Relaxed structures: Pm-3m PbTiO3(110) on P63/mmc InGaO3(11-20)

3 cells of PbTiO3(110) on 1 of InGaO3(11-20), with [1-10] along [1-100]; the film is strained by +3.5% and +2.0% in the plane and −1.0% along its normal. The learned potential PET-MAD placed the film on the substrate, for up to three pairs of terminations. DFT then relaxed up to 6 Å on each side of the interface, with the rest of the substrate held and the rest of the film rigid, and the same atoms of each slab alone.

The interface (22 Ga, 22 In, 129 O, 21 Pb and 21 Ti atoms), relaxed in r2SCAN+rVV10:
215
Lattice="5.753 0 0 0 12.0271 0 0 0 51.2" pbc="T T F"
O 3.847 4.84 6.849
O 4.141 1.071 6.897
O 1.613 7.084 6.897
O 1.907 10.853 6.852
O 0.245 3.335 6.955
O 5.511 9.346 6.954
Ga 4.187 2.96 7.13
In 0.028 5.654 7.053
Ga 1.568 8.974 7.129
In 5.726 11.667 7.053
In 2.872 0.064 8.473
O 0.965 1.006 8.493
In 2.881 6.08 8.472
O 4.788 7.021 8.492
O 2.98 2.9 8.598
Ga 1.085 2.981 8.585
O 2.774 8.911 8.598
Ga 4.669 8.995 8.583
O 1.109 4.961 8.758
O 4.646 10.973 8.757
O 0.05 2.939 10.218
O 3.876 4.973 10.213
O 5.703 8.95 10.218
O 1.877 10.986 10.214
In 5.741 0.053 10.264
O 3.823 1.057 10.268
Ga 3.882 3.018 10.279
In 0.012 6.068 10.264
O 1.93 7.071 10.268
Ga 1.872 9.032 10.279
In 2.877 0 11.901
O 0.959 1.052 11.901
Ga 0.959 3.007 11.901
O 2.877 3.007 11.901
O 0.959 4.962 11.901
In 2.877 6.014 11.901
O 4.794 7.065 11.901
O 2.877 9.02 11.901
Ga 4.794 9.02 11.901
O 4.794 10.976 11.901
In 0 0 13.562
O 3.835 1.052 13.562
O 0 3.007 13.562
Ga 3.835 3.007 13.562
O 3.835 4.962 13.562
In 0 6.014 13.562
O 1.918 7.065 13.562
O 0 9.02 13.562
Ga 1.918 9.02 13.562
O 1.918 10.976 13.562
In 2.877 0 15.222
O 0.959 1.052 15.222
Ga 0.959 3.007 15.222
O 2.877 3.007 15.222
O 0.959 4.962 15.222
In 2.877 6.014 15.222
O 4.794 7.065 15.222
O 2.877 9.02 15.222
Ga 4.794 9.02 15.222
O 4.794 10.976 15.222
In 0 0 16.883
O 3.835 1.052 16.883
O 0 3.007 16.883
Ga 3.835 3.007 16.883
O 3.835 4.962 16.883
In 0 6.014 16.883
O 1.918 7.065 16.883
O 0 9.02 16.883
Ga 1.918 9.02 16.883
O 1.918 10.976 16.883
In 2.877 0 18.544
O 0.959 1.052 18.544
Ga 0.959 3.007 18.544
O 2.877 3.007 18.544
O 0.959 4.962 18.544
In 2.877 6.014 18.544
O 4.794 7.065 18.544
O 2.877 9.02 18.544
Ga 4.794 9.02 18.544
O 4.794 10.976 18.544
O 1.854 7.101 20.075
In 5.73 0.065 20.184
O 3.799 1.096 20.197
O 0.012 3.004 20.182
Ga 3.84 3.047 20.238
In 0.006 5.987 20.223
O 5.693 8.93 20.239
Ga 1.87 9.05 20.163
O 1.875 10.977 20.225
O 3.832 4.995 20.251
O 4.646 10.978 21.682
Ga 1.008 3.043 21.819
O 1.192 5.018 21.753
In 2.855 6.299 21.792
O 2.848 8.748 21.798
In 2.848 0.104 21.908
O 0.901 1.037 21.933
Ga 4.714 9.006 21.862
O 2.918 2.934 21.957
O 4.856 6.875 22.106
O 5.561 3.503 23.111
Ga 1.692 8.885 23.445
O 5.619 9.323 23.42
O 2.054 10.772 23.378
In 5.731 11.641 23.381
Ga 3.991 2.735 23.54
In 0.163 5.717 23.631
O 1.913 6.987 23.583
O 3.9 0.895 23.683
O 3.664 3.937 24.943
O 0.665 0.452 25.124
O 4.991 7.225 25.349
O 0.608 4.726 25.415
O 1.718 8.93 25.385
Pb 2.554 11.169 25.596
Pb 2.773 6.785 26.043
Ti 0 8.67 26.188
O 5.137 10.413 26.249
Pb 2.016 2.869 26.329
Ti 4.979 4.021 26.426
O 5.113 2.242 26.533
Ti 5.384 0.286 26.678
O 3.57 4.437 27.639
O 3.687 8.238 27.743
O 0.96 0.217 27.811
O 3.813 0.288 27.829
O 0.808 8.211 27.767
O 0.732 4.167 27.901
Ti 2.516 0.398 29.142
Pb 5.403 6.566 29.142
Ti 2.487 8.448 29.059
O 2.26 2.24 29.185
Ti 2.325 4.478 29.174
O 2.164 6.293 29.24
O 2.221 10.29 29.226
Pb 5.438 2.446 29.316
Pb 5.499 10.358 29.322
O 0.77 0.276 30.518
O 3.718 4.303 30.496
O 0.72 8.314 30.478
O 3.681 8.296 30.542
O 3.676 0.269 30.605
O 0.86 4.26 30.568
Ti 5.203 0.32 31.904
Pb 2.33 2.322 31.903
O 5.199 2.325 31.906
Ti 5.203 4.329 31.904
Pb 2.33 6.331 31.903
O 5.199 6.334 31.906
Ti 5.203 8.338 31.904
Pb 2.33 10.34 31.903
O 5.199 10.343 31.906
O 0.891 0.32 33.278
O 3.765 0.326 33.278
O 0.891 4.329 33.278
O 3.765 4.335 33.278
O 0.891 8.338 33.278
O 3.765 8.344 33.278
Ti 2.326 0.32 34.654
O 2.323 2.325 34.656
Pb 5.207 2.322 34.652
Ti 2.326 4.329 34.654
O 2.323 6.334 34.656
Pb 5.207 6.331 34.652
Ti 2.326 8.338 34.654
O 2.323 10.343 34.656
Pb 5.207 10.34 34.652
O 0.888 0.326 36.028
O 3.768 0.32 36.027
O 0.888 4.335 36.028
O 3.768 4.329 36.027
O 0.888 8.344 36.028
O 3.768 8.338 36.027
Ti 5.203 0.32 37.404
Pb 2.33 2.322 37.402
O 5.199 2.325 37.405
Ti 5.203 4.329 37.404
Pb 2.33 6.331 37.402
O 5.199 6.334 37.405
Ti 5.203 8.338 37.404
Pb 2.33 10.34 37.402
O 5.199 10.343 37.405
O 0.891 0.32 38.777
O 3.765 0.326 38.778
O 0.891 4.329 38.777
O 3.765 4.335 38.778
O 0.891 8.338 38.777
O 3.765 8.344 38.778
Pb 5.566 2.256 39.987
Pb 5.566 6.265 39.987
Pb 5.566 10.274 39.987
O 2.284 2.359 40.061
O 2.284 6.368 40.061
O 2.284 10.377 40.061
Ti 2.508 0.185 40.219
Ti 2.508 4.194 40.219
Ti 2.508 8.203 40.219
O 0.858 0.332 41.435
O 0.858 4.341 41.435
O 0.858 8.35 41.435
O 3.657 0.307 41.662
O 3.657 4.316 41.662
O 3.657 8.325 41.662
Ti 5.267 0.276 42.614
Ti 5.267 4.285 42.614
Ti 5.267 8.294 42.614
O 5.324 2.32 42.781
O 5.324 6.329 42.781
O 5.324 10.338 42.781
Pb 1.44 2.295 44.028
Pb 1.44 6.304 44.028
Pb 1.44 10.313 44.028
O 0.313 0.309 44.34
O 0.313 4.319 44.34
O 0.313 8.328 44.34

The strained slab of Pm-3m PbTiO3(110) alone (63 O, 21 Pb and 21 Ti atoms), relaxed in r2SCAN+rVV10:
105
Lattice="5.753 0 0 0 12.0271 0 0 0 33.6" pbc="T T F"
Pb 2.966 10.725 6.992
O 4.661 8.214 7.396
O 1.388 0.273 7.617
O 1.64 9.154 7.56
O 4.962 5.391 7.998
Pb 3.114 6.864 8.159
O 5.117 2.24 8.438
Ti 0.075 9.012 8.442
O 5.004 10.708 8.492
Ti 5.724 0.415 8.68
Pb 2.586 2.26 9.01
Ti 5.205 4.061 9.064
O 3.621 0.469 10.034
O 0.948 4.228 10.088
O 3.612 8.112 10.07
O 0.736 8.344 10.095
O 0.815 0.373 10.243
O 3.716 4.167 10.166
Ti 2.504 0.293 11.436
Pb 5.381 6.662 11.406
Ti 2.425 8.407 11.362
O 2.188 2.248 11.527
Ti 2.343 4.458 11.548
O 2.207 10.326 11.526
O 2.161 6.293 11.572
Pb 5.482 10.388 11.594
Pb 5.507 2.271 11.701
O 0.699 8.335 12.791
O 3.658 8.319 12.841
O 0.771 0.284 12.878
O 3.718 0.277 12.873
O 0.804 4.246 12.852
O 3.641 4.315 12.923
Ti 5.18 0.313 14.229
Pb 2.307 2.315 14.227
O 5.176 2.318 14.23
Ti 5.18 4.322 14.229
Pb 2.307 6.324 14.227
O 5.176 6.327 14.23
Ti 5.18 8.331 14.229
Pb 2.307 10.333 14.227
O 5.176 10.336 14.23
O 0.868 0.313 15.602
O 3.741 0.318 15.603
O 0.868 4.322 15.602
O 3.741 4.327 15.603
O 0.868 8.331 15.602
O 3.741 8.336 15.603
Ti 2.303 0.313 16.978
O 2.3 2.318 16.98
Pb 5.183 2.315 16.977
Ti 2.303 4.322 16.978
O 2.3 6.327 16.98
Pb 5.183 6.324 16.977
Ti 2.303 8.331 16.978
O 2.3 10.336 16.98
Pb 5.183 10.333 16.977
O 0.865 0.318 18.352
O 3.745 0.313 18.352
O 0.865 4.327 18.352
O 3.745 4.322 18.352
O 0.865 8.336 18.352
O 3.745 8.331 18.352
Ti 5.18 0.313 19.728
Pb 2.307 2.315 19.726
O 5.176 2.318 19.73
Ti 5.18 4.322 19.728
Pb 2.307 6.324 19.726
O 5.176 6.327 19.73
Ti 5.18 8.331 19.728
Pb 2.307 10.333 19.726
O 5.176 10.336 19.73
O 0.868 0.313 21.102
O 3.741 0.318 21.102
O 0.868 4.322 21.102
O 3.741 4.327 21.102
O 0.868 8.331 21.102
O 3.741 8.336 21.102
Pb 5.543 2.249 22.311
Pb 5.543 6.258 22.311
Pb 5.543 10.267 22.311
O 2.261 2.351 22.386
O 2.261 6.36 22.386
O 2.261 10.369 22.386
Ti 2.485 0.178 22.543
Ti 2.485 4.187 22.543
Ti 2.485 8.196 22.543
O 0.835 0.325 23.759
O 0.835 4.334 23.759
O 0.835 8.343 23.759
O 3.634 0.3 23.986
O 3.634 4.309 23.986
O 3.634 8.318 23.986
Ti 5.244 0.268 24.938
Ti 5.244 4.277 24.938
Ti 5.244 8.286 24.938
O 5.301 2.312 25.105
O 5.301 6.321 25.105
O 5.301 10.33 25.105
Pb 1.417 2.287 26.352
Pb 1.417 6.297 26.352
Pb 1.417 10.306 26.352
O 0.29 0.302 26.664
O 0.29 4.311 26.664
O 0.29 8.32 26.664
